SnAs2O6F2 (P-3m1)

This crystal was modelled from HfP2O6F2 (P-3m1; itself a constructed crystal) by replacing P by As, then replacing Hf by Sn.

Method
Structure relaxed by HSE06+D3 in the program VASP. Relaxed separately: r2SCAN+D3(BJ) (our DFT code) and the machine-learned potential SevenNet-0+D3(BJ).

Computing times, on virtual CPUs of a shared AMD EPYC server
Method | k-points | One run
HSE06+D3 (VASP) | 3×3×2 | not given
r2SCAN+D3(BJ) (our DFT code) | 6×6×5 | 38 s on 1 CPU
r2SCAN (GPAW) | 6×6×5 | not given
DD-RSH-CAM (our DFT code) | 3×3×3 | 54 s on 1 CPU
HSE06+BSE (VASP) | 6×6×5 | not given
SevenNet-0+D3(BJ) | n/a | under 1 s on 1 CPU
One run is the wall time to compute the 11-atom cell from scratch, at fixed geometry with those k-points, plus any analysis of its bands, orbitals and charges, which differs between methods. One run of DD-RSH-CAM (our DFT code) leaves out the run for its permittivity. Semilocal runs correct the energies, forces and stresses of HSE06+D3 (VASP) for a coarse k-mesh, and a single run's time leaves them out. The time of a method with +BSE in its name includes its semilocal bands and screening, but not the run whose gap it borrows.

A machine-learned potential finds that this structure, once disturbed, distorts and gains at least 45 meV per atom. Relaxed with rVV10 (VASP) in place of rVV10 (our DFT code), this cell has proportions that differ by 2%, so its geometry is uncertain. HSE06+D3 (VASP): In tests on layered crystals, this functional mostly had a layer's own lattice within 1%, but put the layers 2 to 3% too far apart. The HSE06+D3 k-mesh is coarse, which can put its gap about 0.1 eV off.

Structure
The crystal is trigonal, P-3m1 (No. 164), with a = 5.561 Å, c = 6.139 Å. Its sites are O 6i (0.1663, 0.3326, 0.199); F 2d (2/3, 1/3, 0.465); As 2d (1/3, 2/3, 0.258); Sn 1a (0, 0, 0).

Properties
Property | HSE06+D3 | r2SCAN+D3(BJ) | SevenNet-0+D3(BJ)
Band gap (eV) | 4.17 | 3.01 | n/a
Formation energy (eV/atom) | n/a | −1.625 | −1.465
Volume per atom (Å³) | 14.95 | 14.42 | 15.14
Harmonic-mean electron mass (m_e) | n/a | 0.431 | n/a

In HSE06+D3 the gap is direct; the valence edge is mainly O p; the conduction edge is mainly Sn s, As s and O s. In VASP, rVV10 gives a band gap of 1.49 eV (while in our DFT code it gives 1.65 eV). The hybrid DD-RSH-CAM in our DFT code disagrees on the band gap, giving 7.10 eV. rVV10 in our DFT code disagrees on the band gap, giving 1.65 eV. Local-orbital LDA in the program SIESTA has no result, as it relaxes the crystal to another structure. Excitons were added by the Bethe-Salpeter equation (HSE06+BSE, in VASP), on r2SCAN bands moved rigidly to the gap of HSE06+D3. In tests, such excitons' binding energies lay 10 to 90% above those of published calculations. The ions are held still. In a polar crystal their screening weakens the real binding, at times severalfold if it is well under 1 eV. The equation's k-mesh and limited bands can put its refractive index 5% off, or 10% near the absorption edge. HSE06's gap is often 1 to 3 eV too narrow in a wide-gap crystal, and about 1 eV in a thin film, which puts the excitons too low by as much, and an index up to 15% too high. In HSE06+BSE, the lowest direct exciton's binding energy is 1.08 eV and the mean refractive index at 589 nm is 1.71. The binding energy counts from the smallest direct gap, and that exciton is dark or weak.

Stability
At 0 K, HSE06+D3 finds it unstable, with imaginary vibration at the zone centre (down to 121i cm⁻¹).